Relaxed surfaces of YAg6Hf (P4mm)

Miller indices refer to the conventional cell with roughly a = 3.5 Å, c = 12.3 Å. A slab's termination, or an adsorbate's site, needn't be the most stable one. Unless it was free, the lattice is the bulk crystal's, which may come from another functional.

A (001) slab (12 Ag, 2 Hf and 2 Y atoms), relaxed in r2SCAN with the first 13 atoms held:
16
Lattice="3.5612 0 0 0 3.5612 0 0 0 38.1325" pbc="T T F"
Ag 1.781 1.781 6.516
Ag 0 0 7.791
Hf 1.781 1.781 9.327
Ag 0 0 10.829
Ag 1.781 1.781 12.246
Y 0 0 13.956
Ag 1.781 1.781 15.68
Ag 0 0 17.09
Ag 1.781 1.781 18.543
Ag 0 0 19.963
Hf 1.781 1.781 21.472
Ag 0 0 22.972
Ag 1.781 1.781 24.389
Y 0 0 26.099
Ag 1.781 1.781 27.845
Ag 0 0 29.089

A (001) slab with O added as an adsorbate (24 Ag, 4 Hf, 1 O and 4 Y atoms, net moment 0.3 μB), relaxed in r2SCAN with the first 26 atoms held:
33
Lattice="3.5612 3.5612 0 -3.5612 3.5612 0 0 0 38.1325" pbc="T T F"
Ag 0 0 6.544
Ag 0 3.561 6.544
Ag -1.781 1.781 7.788
Ag 1.781 1.781 7.788
Y 0 0 9.534
Y 0 3.561 9.534
Ag -1.781 1.781 11.244
Ag 1.781 1.781 11.244
Ag 0 0 12.661
Ag 0 3.561 12.661
Hf -1.781 1.781 14.16
Hf 1.781 1.781 14.16
Ag 0 0 15.669
Ag 0 3.561 15.669
Ag -1.781 1.781 17.09
Ag 1.781 1.781 17.09
Ag 0 0 18.543
Ag 0 3.561 18.543
Ag -1.781 1.781 19.953
Ag 1.781 1.781 19.953
Y 0 0 21.677
Y 0 3.561 21.677
Ag -1.781 1.781 23.387
Ag 1.781 1.781 23.387
Ag 0 0 24.804
Ag 0 3.561 24.804
Hf -1.683 5.342 26.296
Hf 1.683 5.342 26.296
Ag 0 0.082 27.785
Ag 0 3.479 27.785
Ag -1.408 5.342 29.242
Ag 1.408 5.342 29.242
O 0 1.781 29.282

A (001) slab (24 Ag, 4 Hf and 4 Y atoms, net moment 0.4 μB), relaxed in r2SCAN with the first 26 atoms held:
32
Lattice="3.5612 3.5612 0 -3.5612 3.5612 0 0 0 38.1325" pbc="T T F"
Ag 0 0 6.544
Ag 0 3.561 6.544
Ag -1.781 1.781 7.788
Ag 1.781 1.781 7.788
Y 0 0 9.534
Y 0 3.561 9.534
Ag -1.781 1.781 11.244
Ag 1.781 1.781 11.244
Ag 0 0 12.661
Ag 0 3.561 12.661
Hf -1.781 1.781 14.16
Hf 1.781 1.781 14.16
Ag 0 0 15.669
Ag 0 3.561 15.669
Ag -1.781 1.781 17.09
Ag 1.781 1.781 17.09
Ag 0 0 18.543
Ag 0 3.561 18.543
Ag -1.781 1.781 19.953
Ag 1.781 1.781 19.953
Y 0 0 21.677
Y 0 3.561 21.677
Ag -1.781 1.781 23.387
Ag 1.781 1.781 23.387
Ag 0 0 24.804
Ag 0 3.561 24.804
Hf -1.724 5.342 26.3
Hf 1.724 5.342 26.3
Ag 0 0.163 27.849
Ag 0 3.398 27.849
Ag -1.572 5.342 29.107
Ag 1.572 5.342 29.107
